Relaxed structures from a DFT study of gaseous Si(CF3)3; name: tris(trifluoromethyl)silicon

They can include metastable forms and fragments. An ion may have rearranged or come apart. Learned potentials proposed many of the starting structures.

The neutral form of Si(CF3)3 (3 C, 9 F and 1 Si atoms, doublet), relaxed in ωB97X-D3(BJ):
13
pbc="F F F"
Si 0.303 -0.424 0.572
F 1.121 1.576 -1.126
C 1.663 0.657 -0.3
F 2.487 -0.117 -1.037
F 2.418 1.319 0.601
F -1.755 1.361 0.227
C -1.07 0.783 1.234
F -1.962 0.135 2.012
F -0.521 1.77 1.974
F 0.295 -2.573 -1.132
C -0.514 -1.551 -0.785
F -0.794 -0.856 -1.907
F -1.671 -2.079 -0.332

The cation of Si(CF3)3 (3 C, 9 F and 1 Si atoms, charge +1, singlet), relaxed in ωB97X-D3(BJ):
13
pbc="F F F"
Si 0.231 0.363 0.385
F 1.868 1.356 -1.894
C 1.889 0.645 -0.851
F 3.022 0.133 -0.653
F 1.165 -0.203 1.525
F -0.083 1.911 0.303
C -1.439 0.117 1.618
F -2.602 0.487 1.297
F -1.407 -0.397 2.767
F -1.186 -1.854 -0.249
C -0.524 -0.871 -0.893
F 0.449 -1.435 -1.639
F -1.383 -0.252 -1.715

The anion of Si(CF3)3 (3 C, 9 F and 1 Si atoms, charge -1, singlet), relaxed in ωB97X-D3(BJ):
13
pbc="F F F"
Si 0.873 -0.283 -0.632
F 1.667 -0.108 2.029
C 1.11 0.706 1.074
F 0.029 1.274 1.679
F 2.003 1.737 0.92
F -1.742 1 -0.652
C -0.568 0.891 -1.334
F -0.113 2.179 -1.472
F -0.937 0.507 -2.6
F -1.082 -2.248 -0.882
C -0.347 -1.66 0.118
F -1.258 -1.308 1.068
F 0.366 -2.687 0.685
